Relaxed crystal structures

La2O2Te (P-3m1), relaxed in PBE:
{"group": "P-3m1", "cell": {"a": 4.161, "c": 7.59}, "sites": [["La", "2d", "1/3", "2/3", 0.3022], ["O", "2d", "1/3", "2/3", 0.6168], ["Te", "1a", 0, 0, 0]]}

La2SbO2 (I4/mmm), relaxed in PBE:
{"group": "I4/mmm", "cell": {"a": 4.064, "c": 14.084}, "sites": [["La", "4e", 0, 0, 0.3371], ["Sb", "2a", 0, 0, 0], ["O", "4d", 0, 0.5, 0.25]]}

La2CrO6 (I-42m), relaxed in PBE:
{"group": "I-42m", "cell": {"a": 4.301, "c": 15.614}, "sites": [["La", "4e", 0, 0, 0.3233], ["Cr", "2a", 0, 0, 0], ["O", "4d", 0, 0.5, 0.25], ["O", "8i", 0.2177, 0.2177, 0.063]]}

LiLa4CoO8 (Cmmm), relaxed in PBE:
{"group": "Cmmm", "cell": {"a": 5.391, "b": 12.584, "c": 5.381}, "sites": [["Li", "2a", 0, 0, 0], ["La", "4i", 0, 0.365, 0], ["La", "4j", 0, 0.135, 0.5], ["Co", "2c", 0.5, 0, 0.5], ["O", "4i", 0, 0.1822, 0], ["O", "4j", 0, 0.3364, 0.5], ["O", "8o", 0.2492, 0, 0.2575]]}
